Relaxed structures from a DFT study of one NH3 molecule in amorphous SiBCN with 8% H (modelled as Si28B24N54C8H10)

They can include metastable forms, forms that only their symmetry keeps from distorting, and reference structures, such as a clean host or a free molecule. Many lattices were held, and may come from another functional. Learned potentials proposed many of the starting structures, and made any amorphous part.

A cell of the film with one added NH3 (24 B, 8 C, 13 H, 55 N and 28 Si atoms), relaxed in r2SCAN+rVV10:
128
Lattice="10.8446 0.0363 -0.2325 0.0377 11.1321 0.0623 -0.2344 0.0622 10.9848" pbc="T T T"
N 6.263 0.447 0.077
N 4.574 4.096 0.1
H 8.613 0.914 0.162
N 8.037 6.837 0.165
B 2.196 7.28 0.262
N 4.097 1.286 0.39
Si 3.4 2.838 0.39
C 7.337 4.061 0.543
N 3.624 7.686 0.504
N 8.338 1.812 0.557
H 9.959 2.46 0.629
H 0.215 7.808 0.735
C 1.141 0.03 0.91
N 0.106 2.786 0.91
B 5.797 4.595 0.85
N 1.176 8.117 0.884
B 6.245 9.018 1.299
H 0.095 3.691 1.387
Si 5.244 0.371 1.46
N 5.754 5.747 1.746
Si 7.287 6.694 1.683
Si 1.199 1.59 1.831
N 5.108 9.8 1.756
Si 1.229 9.558 1.915
N 2.593 2.634 1.972
B 8.076 4.258 2.006
Si 3.932 8.537 2.085
Si 7.751 1.627 2.203
N 6.996 8.278 2.288
N 8.61 0.239 2.595
N 8.238 5.601 2.558
N 6.106 1.182 2.665
H 2.759 5.135 2.764
N 2.686 9.418 2.805
N 8.393 3.131 2.889
H 8.075 10.566 2.897
N 0.004 9.663 3.113
Si 4.884 5.741 3.238
Si 10.146 0.101 3.263
N 0.311 1.487 3.303
N 3.54 4.707 3.262
N 4.381 7.385 3.355
Si 3.282 3.038 3.561
B 6.747 8.327 3.723
Si 7.676 5.755 4.164
B 2.851 9.989 4.195
Si 5.363 0.881 4.253
N 6.053 5.109 4.426
C 3.691 0.087 4.537
B 0.662 2.295 4.465
N 4.722 2.559 4.475
N 7.441 7.389 4.531
N 5.737 9.031 4.516
Si 8.784 3.303 4.619
B 4.654 8.098 4.619
N 2.057 2.599 4.733
Si 0.101 9.24 4.831
N 8.919 5.001 5.024
H 10.464 6.99 4.978
C 10.032 10.856 5.078
N 10.424 2.723 5.238
N 10.126 7.913 5.233
N 7.312 2.81 5.341
Si 5.786 3.649 5.316
C 1.852 9.106 5.287
N 6.76 11.108 5.295
H 7.023 7.417 5.461
B 6.103 9.851 5.635
Si 2.806 1.284 5.737
H 2.649 4.046 5.669
N 3.986 7.885 5.857
Si 8.428 10.827 5.864
B 2.537 7.868 6.005
H 7.359 2.14 6.096
N 2.909 4.868 6.222
B 9.121 7.954 6.235
N 1.417 0.367 6.325
Si 10.583 0.961 6.359
B 8.947 5.316 6.427
B 2.047 10.154 6.409
N 8.497 9.224 6.624
B 1.866 5.576 6.933
N 8.767 6.662 6.94
N 8.864 0.903 6.995
Si 10.698 3.559 6.977
N 5.11 3.801 6.959
N 5.912 9.396 7.058
B 3.911 4.619 7.226
N 2.15 6.996 7.181
N 9.117 4.109 7.256
Si 4.362 8.775 7.301
N 3.107 9.953 7.363
H 5.712 0.6 7.536
C 3.42 1.799 7.528
B 4.918 2.437 7.483
N 6.061 1.553 7.646
N 0.905 4.799 7.764
N 0.308 2.091 7.92
Si 7.437 9.291 7.92
Si 7.702 1.274 8.233
B 3.213 6.767 8.204
Si 3.297 0.108 8.343
B 8.199 6.637 8.258
B 8.358 4.03 8.476
Si 1.856 2.064 8.644
C 3.506 5.259 8.673
N 4.073 7.828 8.69
N 7.974 5.349 8.929
N 7.726 7.88 8.877
N 7.517 10.723 8.938
N 7.996 2.78 9.207
Si 1.86 4.854 9.315
N 1.916 0.447 9.353
N 4.644 10.971 9.39
B 4.424 5.061 9.927
N 1.989 3.207 9.999
Si 6.182 10.432 9.969
N 5.488 6.037 10.083
Si 4.71 7.621 10.277
B 7.335 7.924 10.26
B 4.744 0.764 10.411
Si 7.124 5.543 10.361
N 1.441 6.149 10.463
H 0.42 6.235 10.475
B 1.435 0.186 10.587
B 7.652 2.889 10.662
C 6.139 8.782 10.731
H 0.264 3.001 10.951

A cell of the film with one added NH3 (24 B, 8 C, 13 H, 55 N and 28 Si atoms), relaxed in r2SCAN+rVV10:
128
Lattice="10.8446 0.0363 -0.2325 0.0377 11.1321 0.0623 -0.2344 0.0622 10.9848" pbc="T T T"
N 6.259 0.467 0.062
N 4.57 4.089 0.1
H 8.761 0.966 0.202
N 8.019 6.853 0.158
B 2.175 7.249 0.252
N 4.077 1.281 0.376
Si 3.378 2.844 0.366
C 7.339 4.073 0.546
N 3.599 7.684 0.486
N 8.38 1.831 0.573
B 5.801 4.585 0.846
H 0.183 7.735 0.756
N 1.137 8.075 0.883
C 1.296 11.126 1.008
B 6.22 9.033 1.286
Si 5.254 0.387 1.448
N 5.738 5.756 1.726
Si 7.265 6.713 1.674
N 5.078 9.817 1.734
Si 1.201 9.493 1.927
N 2.607 2.63 1.984
B 8.083 4.302 1.998
Si 1.514 1.324 2.093
Si 3.924 8.531 2.061
Si 7.788 1.679 2.199
N 6.968 8.302 2.278
N 6.12 1.202 2.643
N 8.222 5.649 2.563
N 8.617 0.306 2.698
H 2.721 5.161 2.75
N 2.66 9.363 2.799
N 8.382 3.188 2.883
H 8.058 10.647 2.986
N -0.011 9.68 3.125
N 3.508 4.743 3.245
Si 4.869 5.75 3.216
Si 10.158 0.126 3.333
N 0.346 1.489 3.314
N 4.378 7.393 3.336
Si 3.278 3.09 3.584
B 6.707 8.359 3.712
Si 5.36 0.912 4.215
Si 7.638 5.801 4.16
B 2.838 9.97 4.163
N 6.023 5.135 4.413
C 3.652 0.114 4.455
B 0.636 2.378 4.479
N 4.723 2.583 4.457
N 7.401 7.436 4.537
N 5.685 9.061 4.497
Si 8.792 3.38 4.589
B 4.632 8.094 4.605
N 2.06 2.616 4.739
Si 0.095 9.216 4.836
N 8.859 5.065 5.034
H 10.441 6.967 5
N 10.44 2.947 5.123
C 10.059 10.825 5.144
N 10.111 7.898 5.237
N 7.321 2.837 5.312
Si 5.796 3.669 5.307
C 1.858 9.067 5.274
N 6.721 11.122 5.278
H 6.963 7.454 5.459
B 6.073 9.864 5.618
Si 2.786 1.292 5.709
H 2.658 4.027 5.681
Si 8.396 10.878 5.842
N 3.986 7.845 5.852
B 2.535 7.825 5.998
H 7.429 2.213 6.1
N 2.914 4.866 6.212
B 9.076 7.946 6.212
N 1.48 0.318 6.316
B 8.929 5.327 6.433
B 2.122 10.128 6.364
N 8.48 9.237 6.62
Si 10.65 0.616 6.667
Si 10.68 3.495 6.882
B 1.854 5.535 6.929
N 8.744 6.677 6.946
N 8.815 0.928 6.979
N 5.116 3.82 6.95
N 5.901 9.387 7.035
N 9.127 4.114 7.246
B 3.911 4.626 7.222
N 2.128 6.97 7.18
Si 4.369 8.733 7.295
N 3.144 9.934 7.352
H 5.708 0.619 7.525
C 3.422 1.812 7.493
B 4.916 2.456 7.465
N 6.051 1.573 7.64
N 0.913 4.723 7.744
H 10.012 9.656 7.691
N 0.314 2.034 7.871
Si 7.404 9.295 7.909
Si 7.683 1.305 8.23
B 3.193 6.744 8.204
Si 3.329 0.128 8.297
B 8.188 6.645 8.263
N -0.136 10.306 8.263
H 0.765 9.845 8.415
B 8.381 4.034 8.473
Si 1.855 2.084 8.634
C 3.488 5.246 8.677
N 4.056 7.808 8.685
N 7.985 5.356 8.931
N 7.711 7.895 8.874
N 7.517 10.724 8.932
H 10.379 10.684 8.936
N 8.015 2.787 9.205
Si 1.831 4.823 9.309
N 1.976 0.464 9.369
N 4.655 10.986 9.368
B 4.416 5.055 9.925
N 1.981 3.193 10
Si 6.183 10.443 9.965
N 5.484 6.031 10.067
Si 4.699 7.607 10.268
B 7.315 7.934 10.256
B 4.74 0.773 10.395
Si 7.126 5.542 10.359
N 1.43 6.118 10.468
H 0.414 6.111 10.6
B 1.626 0.242 10.652
B 7.715 2.898 10.68
C 6.115 8.79 10.721

A cell of the film with one added NH3 (24 B, 8 C, 13 H, 55 N and 28 Si atoms), relaxed in r2SCAN+rVV10:
128
Lattice="10.8446 0.0363 -0.2325 0.0377 11.1321 0.0623 -0.2344 0.0622 10.9848" pbc="T T T"
N 6.245 0.415 0.078
N 4.559 4.045 0.114
H 8.756 0.919 0.198
N 8.012 6.8 0.167
B 2.186 7.19 0.286
N 4.069 1.237 0.397
Si 3.37 2.795 0.381
N 3.61 7.624 0.521
N 8.374 1.784 0.572
C 7.329 4.016 0.558
H 0.2 7.75 0.65
B 5.793 4.53 0.864
N 1.15 7.994 0.93
C 1.287 11.041 1.033
B 6.221 8.979 1.308
Si 5.239 0.332 1.464
Si 7.272 6.652 1.688
N 5.741 5.694 1.75
N 5.079 9.761 1.766
N 2.599 2.575 2.001
B 8.081 4.227 2.011
Si 1.2 9.407 1.951
Si 1.538 1.239 2.102
Si 3.927 8.473 2.094
Si 7.763 1.606 2.186
N 6.969 8.238 2.295
N 8.584 0.201 2.606
N 8.229 5.572 2.567
N 6.098 1.153 2.663
H 2.724 5.121 2.792
N 2.655 9.294 2.838
N 8.369 3.103 2.906
H 8.024 10.571 2.977
N -0.028 9.594 3.127
Si 4.878 5.693 3.241
N 0.341 1.404 3.308
N 3.512 4.687 3.272
Si 10.154 11.17 3.324
N 4.385 7.333 3.366
Si 3.268 3.034 3.595
B 6.717 8.284 3.73
Si 5.347 0.851 4.239
Si 7.66 5.713 4.167
B 2.809 9.918 4.196
N 6.037 5.06 4.432
C 3.627 0.065 4.48
B 0.639 2.258 4.47
N 4.699 2.521 4.489
N 7.408 7.346 4.54
N 5.708 8.99 4.528
Si 8.759 3.265 4.62
B 4.634 8.047 4.631
N 2.031 2.571 4.742
Si 0.064 9.186 4.852
N 8.899 4.959 5.032
H 10.422 6.937 4.99
C 10 10.807 5.08
N 10.397 2.672 5.231
Si 5.775 3.608 5.332
N 10.095 7.861 5.255
C 1.817 9.055 5.306
N 6.718 11.072 5.299
N 7.293 2.762 5.353
H 6.982 7.365 5.466
B 6.075 9.809 5.645
Si 2.775 1.25 5.746
H 2.631 3.997 5.696
N 3.957 7.837 5.865
Si 8.392 10.786 5.87
B 2.51 7.814 6.015
H 7.35 2.114 6.125
N 2.894 4.824 6.237
B 9.066 7.902 6.235
N 1.39 0.324 6.318
Si 10.556 0.918 6.359
B 8.92 5.27 6.434
B 2.015 10.112 6.418
N 8.447 9.178 6.618
B 1.847 5.52 6.949
N 8.723 6.615 6.944
N 8.841 0.852 7.002
Si 10.677 3.514 6.989
N 5.094 3.758 6.971
N 5.873 9.363 7.065
B 3.896 4.575 7.243
N 2.122 6.946 7.191
N 9.099 4.065 7.259
Si 4.331 8.729 7.312
N 3.088 9.921 7.359
C 3.396 1.758 7.53
B 4.902 2.395 7.494
H 5.699 0.559 7.552
N 6.044 1.513 7.662
N 0.889 4.744 7.778
N 0.29 2.037 7.913
Si 7.396 9.242 7.926
H 0.347 8.155 8.108
B 3.187 6.715 8.221
Si 3.287 0.074 8.342
Si 7.689 1.238 8.254
B 8.164 6.59 8.266
H 10.364 9.553 8.322
B 8.351 3.983 8.49
Si 1.82 2.025 8.671
C 3.484 5.21 8.687
N 4.035 7.786 8.704
N 7.961 5.302 8.94
N 7.657 7.825 8.871
N 0.028 8.707 8.909
N 7.497 10.676 8.94
N 8 2.736 9.212
Si 1.837 4.791 9.338
H 0.882 9.06 9.338
N 1.911 0.403 9.379
N 4.626 10.929 9.395
B 4.407 5.014 9.941
N 1.97 3.153 10.018
Si 6.169 10.393 9.979
N 5.471 5.989 10.084
Si 4.693 7.569 10.286
B 7.304 7.881 10.262
B 4.723 0.722 10.416
Si 7.113 5.494 10.373
N 1.435 6.091 10.466
H 0.413 6.166 10.499
B 1.528 0.153 10.644
B 7.703 2.849 10.685
C 6.112 8.744 10.741

A cell of the film with one added NH3 (24 B, 8 C, 13 H, 55 N and 28 Si atoms), relaxed in r2SCAN+rVV10:
128
Lattice="10.8446 0.0363 -0.2325 0.0377 11.1321 0.0623 -0.2344 0.0622 10.9848" pbc="T T T"
N 6.244 0.42 0.072
N 4.558 4.047 0.11
H 8.756 0.921 0.19
N 8.011 6.804 0.161
B 2.189 7.186 0.287
N 4.067 1.239 0.392
Si 3.369 2.797 0.376
N 3.607 7.632 0.515
N 8.375 1.786 0.566
C 7.329 4.018 0.552
H 0.195 7.662 0.772
B 5.793 4.533 0.859
N 1.148 7.984 0.94
C 1.291 11.034 1.028
B 6.221 8.983 1.302
Si 5.24 0.337 1.458
N 5.742 5.696 1.746
Si 7.272 6.655 1.681
N 5.079 9.766 1.762
N 2.599 2.576 1.995
B 8.081 4.23 2.005
Si 1.202 9.408 1.954
Si 1.545 1.233 2.098
Si 3.928 8.478 2.091
Si 7.764 1.609 2.18
N 6.969 8.241 2.288
N 8.585 0.203 2.599
N 8.231 5.575 2.56
N 6.099 1.157 2.657
H 2.725 5.126 2.79
N 2.658 9.299 2.838
N 8.371 3.105 2.9
H 8.024 10.575 2.974
N -0.029 9.592 3.124
Si 4.88 5.696 3.237
N 0.344 1.401 3.302
N 3.514 4.69 3.267
Si 10.154 11.17 3.319
N 4.386 7.336 3.361
Si 3.269 3.036 3.589
B 6.72 8.287 3.723
Si 5.349 0.855 4.234
Si 7.664 5.717 4.161
B 2.812 9.925 4.195
N 6.039 5.065 4.427
C 3.627 0.07 4.477
B 0.64 2.258 4.463
N 4.7 2.526 4.483
N 7.413 7.351 4.53
N 5.71 8.993 4.523
Si 8.759 3.269 4.614
B 4.637 8.05 4.625
N 2.031 2.575 4.737
Si 0.064 9.188 4.852
N 8.903 4.963 5.025
H 10.436 6.941 5.005
C 10 10.81 5.075
N 10.397 2.671 5.225
N 7.293 2.767 5.347
Si 5.775 3.612 5.326
N 10.1 7.864 5.26
C 1.818 9.06 5.302
N 6.719 11.076 5.291
H 6.999 7.375 5.461
B 6.077 9.813 5.639
Si 2.775 1.256 5.743
H 2.628 4.005 5.69
N 3.959 7.841 5.86
Si 8.392 10.789 5.865
B 2.513 7.82 6.009
H 7.352 2.117 6.119
N 2.893 4.831 6.232
B 9.076 7.906 6.244
N 1.389 0.329 6.313
Si 10.553 0.93 6.348
B 8.918 5.275 6.428
B 2.016 10.118 6.412
N 8.445 9.182 6.612
B 1.846 5.527 6.945
N 8.718 6.618 6.938
N 8.839 0.858 6.995
Si 10.676 3.521 6.987
N 5.093 3.761 6.965
N 5.873 9.371 7.059
B 3.895 4.578 7.237
N 2.125 6.952 7.188
N 9.097 4.068 7.252
Si 4.332 8.735 7.306
N 3.088 9.925 7.353
H 5.698 0.561 7.548
C 3.395 1.762 7.526
B 4.901 2.398 7.489
N 6.043 1.516 7.657
N 0.889 4.75 7.774
N 0.29 2.044 7.907
Si 7.398 9.245 7.922
Si 7.689 1.241 8.248
B 3.194 6.718 8.215
H 10.465 9.485 8.226
Si 3.283 0.076 8.339
B 8.161 6.594 8.26
H 0.638 8.156 8.281
B 8.35 3.987 8.484
Si 1.819 2.028 8.666
C 3.486 5.212 8.683
N 4.039 7.789 8.697
N 7.958 5.305 8.934
N 7.642 7.824 8.863
N -0.033 8.604 8.913
N 7.498 10.68 8.936
N 7.999 2.739 9.206
Si 1.839 4.793 9.332
N 1.908 0.408 9.373
N 4.624 10.932 9.39
H 0.493 8.906 9.732
B 4.407 5.017 9.938
N 1.971 3.158 10.013
Si 6.168 10.397 9.973
N 5.469 5.993 10.082
Si 4.694 7.574 10.28
B 7.299 7.882 10.254
B 4.722 0.724 10.41
Si 7.111 5.497 10.367
N 1.436 6.093 10.463
H 0.415 6.171 10.487
B 1.526 0.149 10.635
B 7.702 2.851 10.679
C 6.111 8.748 10.736

A cell of the film with one added NH3 (24 B, 8 C, 13 H, 55 N and 28 Si atoms), relaxed in r2SCAN+rVV10:
128
Lattice="11.104 -0.0794 -0.009 -0.0814 11.1302 0.3757 -0.0096 0.3697 10.8631" pbc="T T T"
Si 5.968 3.749 0.327
N 6.09 5.419 0.353
N 10.926 7.326 0.353
N 10.81 3.375 0.509
C 2.491 7.487 0.487
N 9.098 9.065 0.647
N 3.859 10.119 0.554
B 8.08 8.019 0.716
B 9.927 4.428 0.783
N 2.191 4.738 0.879
N 10.902 10.497 1.199
H 6.041 5.744 1.331
B 2.202 6.126 1.293
Si 5.687 8.334 1.265
B 9.445 10.29 1.383
C 2.107 1.769 1.452
Si 3.924 2.285 1.479
Si 1.192 3.392 1.523
B 4.788 10.801 1.48
Si 2.917 8.982 1.611
N 7.175 7.538 1.78
N 8.88 0.102 1.87
N 6.023 3.216 1.94
Si 10.789 6.65 1.916
C 5.99 10.007 1.942
N 4.521 0.761 1.961
N 9.714 5.169 2.019
N 1.327 6.411 2.447
B 0.431 10.089 2.406
C 4.303 8.181 2.522
N 1.898 10.01 2.607
B 5.036 4.181 2.739
N 3.827 3.414 2.847
Si 2.176 0.516 2.88
B 7.001 2.738 2.933
Si 7.348 10.699 2.946
N 10.045 7.581 3.031
B 8.634 5.001 3.059
N 5.313 5.451 3.11
B 5.027 9.412 3.132
N 1.005 3.396 3.348
N 7.967 3.727 3.394
Si 9.998 0.285 3.455
B 0.196 2.147 3.542
N 9.91 2.061 3.541
B 9.58 8.863 3.465
N 10.578 9.825 3.502
N 0.677 0.846 3.648
C 6.762 1.194 3.644
Si 7.366 7.415 3.584
Si 4.936 0.657 3.678
Si 4.496 6.777 3.712
B 1.575 6.577 3.847
C 8.117 9.048 3.939
Si 2.749 2.943 4.069
N 8.507 6.085 4.082
B 9.893 6.59 4.059
N 3.26 1.233 4.178
N 4.911 10.055 4.441
N 2.897 6.539 4.53
Si 9.08 3.023 4.588
N 5.903 7.478 4.559
C 0.243 6.315 4.713
B 7.798 1.054 4.836
Si 0.56 4.451 4.807
H 6.003 4.192 4.995
B 8.078 9.868 5.229
N 8.772 11.14 5.181
N 2.191 3.959 5.392
Si 5.647 8.863 5.547
N 10.205 3.871 5.573
N 8.094 2.18 5.712
N 5.961 3.634 5.859
Si 2.818 5.488 5.913
H 0.579 9.36 6.202
N 7.079 9.565 6.215
B 7.31 3.214 6.303
Si 0.218 6.997 6.487
N 4.308 5.332 6.678
B 5.036 4.055 6.841
N 4.753 8.215 6.84
H 8.993 6.772 6.916
N 0.628 8.647 6.93
Si 9.667 4.53 7.116
N 1.518 5.983 7.083
H 7.011 10.104 7.074
N 9.843 6.262 7.165
H 4.069 8.81 7.31
N 7.991 4.04 7.353
Si 4.827 6.681 7.639
H 4.541 1.008 7.904
B 1.108 4.884 8.099
N 5.292 3.456 8.16
N 10.948 4.085 8.29
Si 6.715 4.424 8.499
N 6.271 6.14 8.514
B 2.275 6.485 8.619
Si 1.102 8.986 8.59
H 9.759 1.359 8.724
N 3.628 7.003 8.79
N 4.247 1.231 8.857
N 2.2 5.054 8.963
N 2.774 9.621 9.042
B 4.604 2.605 9.185
N 1.153 7.371 9.179
N 10.419 1.481 9.489
H 8.277 8.206 9.481
H 9.91 5.468 9.622
N 10.962 9.671 9.621
Si 0.025 3.121 9.717
H 7.472 2.751 9.895
Si 3.637 8.258 9.927
Si 3.171 11.058 9.942
N 1.678 2.942 10.039
N 7.211 3.731 10.034
N 1.801 0.576 10.066
Si 6.342 6.973 10.051
H 8.479 4.679 10.191
Si 2.757 4.256 10.305
N 7.892 7.719 10.29
N 9.264 5.382 10.415
N 5.302 8.314 10.434
Si 0.118 11.273 10.416
H 8.797 6.318 10.519
C 4.355 3.351 10.615
B 1.126 7.619 10.589
B 10.293 8.919 10.75
B 1.901 1.782 10.848

A cell of the film with one added NH3 (24 B, 8 C, 13 H, 55 N and 28 Si atoms), relaxed in r2SCAN+rVV10:
128
Lattice="11.104 -0.0794 -0.009 -0.0814 11.1302 0.3757 -0.0096 0.3697 10.8631" pbc="T T T"
Si 5.929 3.83 0.327
N 5.698 5.488 0.313
N 10.909 7.265 0.272
H 9.092 2.017 0.457
N 10.958 3.579 0.475
C 2.492 7.558 0.474
N 3.869 10.144 0.52
N 9.081 8.995 0.591
B 8.123 7.869 0.721
N 2.343 4.791 0.825
N 8.853 2.706 1.179
H 7.854 2.877 1.208
B 9.77 3.903 1.178
B 2.233 6.163 1.247
N 10.902 10.416 1.197
H 5.644 5.815 1.288
Si 5.735 8.356 1.271
C 2.088 1.808 1.404
Si 3.897 2.268 1.421
B 9.442 10.196 1.361
Si 1.293 3.515 1.504
B 4.813 10.811 1.453
Si 2.927 9.011 1.6
Si 10.718 6.526 1.808
N 7.158 7.509 1.798
N 8.909 0.019 1.881
N 4.547 0.779 1.922
N 6.107 3.297 1.952
N 9.588 5.038 2.032
C 6.002 10.021 1.952
H 9.146 2.242 2.093
N 1.282 6.357 2.366
B 0.436 10.037 2.41
C 4.31 8.194 2.497
N 1.908 10.031 2.59
B 5.045 4.191 2.738
Si 2.158 0.536 2.83
N 3.853 3.39 2.787
N 9.95 7.529 2.866
Si 7.358 10.668 2.973
B 6.948 2.761 3.051
B 8.543 4.982 3.145
B 5.02 9.418 3.123
N 5.279 5.453 3.153
N 1.006 3.407 3.326
B 9.575 8.804 3.419
Si 10.025 0.216 3.487
B 0.187 2.17 3.504
N 10.605 9.743 3.529
N 0.646 0.857 3.58
N 9.881 2.051 3.571
N 7.917 3.716 3.571
Si 7.327 7.403 3.59
Si 4.917 0.656 3.653
C 6.746 1.196 3.683
Si 4.455 6.792 3.707
B 1.518 6.56 3.774
C 8.121 9.015 3.948
Si 2.759 2.941 4.01
B 9.854 6.595 3.968
N 3.237 1.228 4.122
N 8.469 6.1 4.101
N 4.879 10.063 4.426
N 2.844 6.541 4.488
C 0.177 6.339 4.607
N 5.862 7.493 4.564
Si 9.092 2.999 4.699
B 7.788 1.037 4.881
Si 0.591 4.49 4.909
H 6.014 4.198 5.015
B 8.067 9.844 5.233
N 8.771 11.116 5.183
N 2.265 3.925 5.338
Si 5.602 8.878 5.546
N 10.234 3.85 5.643
N 8.085 2.137 5.791
N 5.964 3.652 5.884
Si 2.812 5.476 5.88
H 0.693 9.29 6.153
N 7.039 9.582 6.199
B 7.306 3.213 6.351
Si 0.178 6.967 6.417
N 4.298 5.378 6.686
N 1.317 5.728 6.838
N 4.696 8.245 6.838
B 5.05 4.101 6.864
H 8.945 6.783 6.878
N 0.691 8.595 6.902
N 9.806 6.295 7.123
H 6.994 10.096 7.075
Si 9.675 4.565 7.176
H 4.04 8.857 7.328
N 8 4.055 7.373
Si 4.839 6.722 7.645
H 4.534 1.04 7.851
B 1.099 4.93 8.062
N 5.328 3.529 8.189
N 10.947 4.144 8.343
Si 6.76 4.53 8.52
N 6.297 6.222 8.487
Si 1.155 8.99 8.556
N 4.268 1.263 8.812
H 9.736 1.453 8.863
N 2.265 5.124 8.879
B 2.424 6.547 8.878
N 3.719 7.066 8.889
N 2.813 9.669 9.01
B 4.657 2.624 9.167
N 1.236 7.376 9.156
N 10.408 1.554 9.625
H 8.539 7.63 9.583
N 11.005 9.669 9.606
Si 0.061 3.222 9.752
H 7.551 3.009 9.922
Si 3.181 11.113 9.907
N 1.801 0.62 10.037
N 1.73 2.997 9.967
Si 3.727 8.391 9.972
N 7.25 3.973 10.079
Si 6.355 6.964 10.08
Si 2.833 4.289 10.225
N 7.98 7.411 10.406
N 5.412 8.413 10.425
Si 0.129 11.276 10.433
C 4.389 3.317 10.599
B 1.134 7.645 10.569
B 10.293 8.875 10.697
B 1.909 1.842 10.792

A cell of the film with one added NH3 (24 B, 8 C, 13 H, 55 N and 28 Si atoms), relaxed in r2SCAN+rVV10:
128
Lattice="11.104 -0.0794 -0.009 -0.0814 11.1302 0.3757 -0.0096 0.3697 10.8631" pbc="T T T"
Si 5.943 3.837 0.324
N 5.621 5.492 0.313
C 2.468 7.55 0.452
N 3.846 10.155 0.543
N 9.08 8.951 0.56
B 8.116 7.829 0.723
N 10.807 3.318 0.761
N 2.283 4.783 0.806
B 2.189 6.16 1.241
N 10.944 10.321 1.18
H 5.481 5.832 1.272
Si 5.727 8.334 1.266
B 9.468 10.144 1.302
C 2.143 1.734 1.379
Si 3.929 2.261 1.405
Si 1.332 3.424 1.46
B 4.816 10.806 1.451
Si 2.925 8.997 1.595
N 8.948 0.014 1.8
Si 10.683 6.462 1.772
N 7.151 7.5 1.806
N 4.612 0.795 1.894
N 6.106 3.326 1.927
B 9.963 3.625 1.922
C 6.002 9.997 1.935
N 9.547 4.998 2.148
N 1.251 6.36 2.366
B 0.471 9.94 2.381
C 4.3 8.189 2.499
N 1.916 10.015 2.623
B 5.059 4.189 2.736
Si 2.08 0.537 2.827
N 3.895 3.352 2.795
N 9.909 7.479 2.819
Si 7.358 10.707 2.894
B 6.968 2.785 2.965
N 9.913 2.619 3.102
B 5.028 9.413 3.119
B 8.458 5.051 3.195
N 5.252 5.452 3.179
Si 10.029 0.088 3.282
B 0.179 2.309 3.339
N 1.156 3.38 3.272
B 9.578 8.758 3.372
N 0.47 0.953 3.491
N 10.653 9.658 3.506
Si 4.915 0.662 3.618
C 6.77 1.205 3.594
N 7.812 3.799 3.588
Si 7.317 7.445 3.595
Si 4.446 6.797 3.72
B 1.483 6.527 3.779
C 8.139 9.058 3.9
Si 2.762 2.931 3.981
B 9.832 6.568 3.951
N 3.179 1.188 4.1
N 8.423 6.159 4.154
N 4.886 10.081 4.417
N 2.825 6.515 4.504
N 8.942 0.094 4.65
Si 9.11 3.111 4.571
C 0.14 6.317 4.612
N 5.859 7.535 4.561
B 7.833 1.104 4.75
H 5.962 4.055 4.997
B 8.116 9.94 5.144
Si 0.631 4.545 5.163
N 2.322 3.859 5.362
Si 5.646 8.927 5.542
N 8.137 2.173 5.661
N 10.249 3.77 5.683
N 5.945 3.564 5.899
Si 2.862 5.416 5.865
H 0.691 9.063 5.982
N 7.092 9.714 6.125
B 7.321 3.183 6.312
Si 0.121 6.886 6.424
N 4.333 5.366 6.688
H 1.72 11.024 6.672
N 1.203 5.509 6.762
H 8.897 6.657 6.832
N 0.676 8.474 6.817
B 5.076 4.075 6.889
N 4.795 8.275 6.866
H 7.064 10.218 7.008
N 9.761 6.205 7.133
H 0.117 11.099 7.054
Si 9.65 4.471 7.223
N 7.984 3.993 7.365
H 4.16 8.884 7.389
N 1.053 10.959 7.45
Si 4.88 6.722 7.641
H 1.325 0.632 7.687
H 4.651 1.006 7.903
B 1.029 4.861 8.112
N 5.357 3.532 8.227
Si 1.162 9.152 8.412
N 10.875 4.114 8.465
N 6.322 6.201 8.483
Si 6.793 4.487 8.553
N 4.297 1.26 8.826
B 2.404 6.589 8.845
N 2.211 5.159 8.866
N 3.727 7.053 8.858
N 2.889 9.668 9.005
N 1.256 7.469 9.066
B 4.675 2.623 9.184
H 8.537 7.534 9.605
N 10.993 9.647 9.598
H 9.39 1.42 9.667
N 10.408 1.498 9.676
N 1.799 0.657 9.934
Si 11.03 3.116 9.924
Si 3.212 11.103 9.913
Si 3.722 8.376 9.951
N 1.628 3.059 10.061
N 7.285 3.971 10.115
Si 6.331 6.937 10.084
Si 2.803 4.317 10.209
N 7.97 7.34 10.43
N 5.408 8.404 10.423
Si 0.137 11.247 10.425
H 8.101 4.462 10.498
B 1.119 7.664 10.491
C 4.374 3.337 10.584
B 10.292 8.821 10.653
B 1.903 1.834 10.77
N 10.88 7.564 11.079
